Relaxed structures: Fm-3m Cu(111) on P3121 AlPO4(0001)

8 cells of Cu(111) on 2 of AlPO4(0001), with [10-1] along [2-1-10]; the film is strained by −3.1% and −3.1% in the plane and +1.8% along its normal. The learned potential PET-MAD placed the film on the substrate, for up to three pairs of terminations. DFT then relaxed up to 6 Å on each side of the interface, with the rest of the substrate held and the rest of the film rigid, and the same atoms of each slab alone.

The interface (Al12Cu48O48P12), relaxed in r2SCAN+rVV10:
120
Lattice="-2.446 4.2365 0 -7.3379 -4.2365 0 0 0 46.08" pbc="T T F"
O -7.253 0.199 6.527
O -1.966 0.262 6.785
P -7.622 -0.267 7.85
O -8.403 -1.627 7.909
O -3.708 -1.406 7.879
P -2.92 -0.179 7.94
Al -0.705 0.899 7.869
O -6.313 -3.398 8.478
O -3.616 1.078 8.485
O -6.568 -0.412 8.973
O -1.594 -0.312 9.017
Al -6.031 -1.939 9.66
Al -3.649 2.307 9.704
O -4.549 -1.753 10.493
O -2.12 2.515 10.501
O -7.143 -2.448 10.933
O -4.676 1.803 11.006
P -6.07 1.966 11.585
P -1.183 1.973 11.573
O -6.548 0.618 12.108
O -1.656 0.618 12.108
O -8.492 -1.275 12.741
O -3.6 -1.275 12.741
Al -7.527 0 13.41
Al -2.635 0 13.41
O -6.046 -2.962 14.079
O -3.6 1.275 14.079
O -6.548 -0.618 14.713
O -1.656 -0.618 14.713
P -6.019 -1.952 15.224
P -3.573 2.284 15.224
O -4.599 -1.743 15.735
O -2.153 2.494 15.735
O -6.88 -2.48 16.369
O -4.434 1.756 16.369
Al -6.021 1.955 17.038
Al -1.129 1.955 17.038
O -6.642 0.482 17.707
O -1.75 0.481 17.707
O -8.421 -1.125 18.34
O -3.529 -1.125 18.34
P -7.529 0 18.852
P -2.638 0 18.852
O -5.975 -3.111 19.363
O -3.529 1.125 19.363
O -6.642 -0.482 19.997
O -1.75 -0.481 19.997
Al -6.021 -1.955 20.666
Al -3.575 2.282 20.666
O -4.434 -1.756 21.335
O -1.988 2.48 21.335
O -7.045 -2.494 21.968
O -4.599 1.743 21.968
P -8.461 -2.284 22.478
P -6.006 2.032 22.509
O -1.599 0.601 22.996
O -6.544 0.74 23.145
O -8.492 -1.236 23.585
O -3.579 -1.124 23.588
Al -7.716 0.122 24.266
Al -2.56 0.075 24.357
O -6.477 -2.922 24.753
O -3.103 1.598 24.971
O -1.914 -0.685 25.77
O -6.868 -0.576 25.763
P -6.487 -2.133 26.078
P -3.806 2.19 26.195
O -5.014 -2.122 26.522
O -4.925 1.192 26.511
O -7.45 -2.673 27.074
Al -6.463 0.759 27.171
O -2.918 2.412 27.412
Cu -7.402 -2.803 29.097
Cu -8.595 -0.665 29.234
Cu -1.298 -0.722 29.162
Cu -2.533 1.39 29.151
Cu -6.199 -0.658 29.279
Cu -3.763 -0.718 29.318
Cu -4.998 1.404 29.347
Cu -4.963 -2.818 29.368
Cu -0.038 0.045 31.243
Cu -1.26 2.149 31.245
Cu -6.176 -2.082 31.338
Cu -2.467 0.042 31.257
Cu -3.698 2.152 31.308
Cu -3.711 -2.085 31.417
Cu -7.397 0.021 31.417
Cu -4.935 0.026 31.402
Cu -6.109 -3.463 33.447
Cu -7.327 -1.355 33.449
Cu -2.417 -1.334 33.423
Cu -3.636 0.775 33.422
Cu -1.201 0.775 33.393
Cu -2.42 2.898 33.391
Cu -4.877 -1.347 33.47
Cu -6.096 0.772 33.472
Cu -7.304 -2.748 35.544
Cu -4.858 -2.748 35.544
Cu -8.527 -0.63 35.544
Cu -6.081 -0.63 35.544
Cu -3.635 -0.63 35.544
Cu -1.189 -0.63 35.544
Cu -4.858 1.488 35.544
Cu -2.412 1.488 35.544
Cu -7.308 -4.165 37.611
Cu -8.53 -2.047 37.611
Cu -6.085 -2.047 37.611
Cu -3.639 -2.047 37.611
Cu -7.308 0.071 37.611
Cu -4.862 0.071 37.611
Cu -2.416 0.071 37.611
Cu -3.638 2.189 37.611
Cu -6.083 -3.458 39.684
Cu -7.306 -1.34 39.684
Cu -4.86 -1.34 39.684
Cu -2.414 -1.34 39.684
Cu -6.083 0.778 39.684
Cu -3.637 0.778 39.684
Cu -1.191 0.778 39.684
Cu -2.414 2.897 39.684

The strained slab of Fm-3m Cu(111) alone (Cu48), relaxed in r2SCAN+rVV10:
48
Lattice="-2.446 4.2365 0 -7.3379 -4.2365 0 0 0 24" pbc="T T F"
Cu -7.392 -2.807 6.743
Cu -4.946 -2.807 6.743
Cu -8.615 -0.689 6.743
Cu -6.169 -0.689 6.743
Cu -3.723 -0.689 6.743
Cu -1.277 -0.689 6.743
Cu -4.946 1.429 6.743
Cu -2.5 1.429 6.743
Cu -6.153 -2.092 8.832
Cu -3.708 -2.092 8.832
Cu -7.376 0.026 8.832
Cu -4.93 0.027 8.832
Cu -2.484 0.027 8.832
Cu -0.039 0.027 8.831
Cu -3.708 2.145 8.832
Cu -1.261 2.145 8.832
Cu -6.117 -3.482 10.928
Cu -7.339 -1.363 10.928
Cu -4.894 -1.363 10.928
Cu -2.447 -1.363 10.928
Cu -6.117 0.755 10.928
Cu -3.671 0.755 10.928
Cu -1.224 0.755 10.928
Cu -2.447 2.873 10.928
Cu -7.338 -2.774 13.035
Cu -4.892 -2.774 13.035
Cu -8.561 -0.656 13.035
Cu -6.115 -0.656 13.035
Cu -3.669 -0.656 13.035
Cu -1.223 -0.656 13.035
Cu -4.892 1.463 13.035
Cu -2.446 1.463 13.035
Cu -7.342 -4.191 15.102
Cu -8.565 -2.073 15.102
Cu -6.119 -2.073 15.102
Cu -3.673 -2.073 15.102
Cu -7.342 0.045 15.102
Cu -4.896 0.046 15.102
Cu -2.45 0.045 15.102
Cu -3.673 2.164 15.102
Cu -6.117 -3.484 17.175
Cu -7.34 -1.366 17.175
Cu -4.894 -1.366 17.175
Cu -2.448 -1.366 17.175
Cu -6.117 0.753 17.175
Cu -3.671 0.753 17.175
Cu -1.225 0.753 17.175
Cu -2.448 2.871 17.175
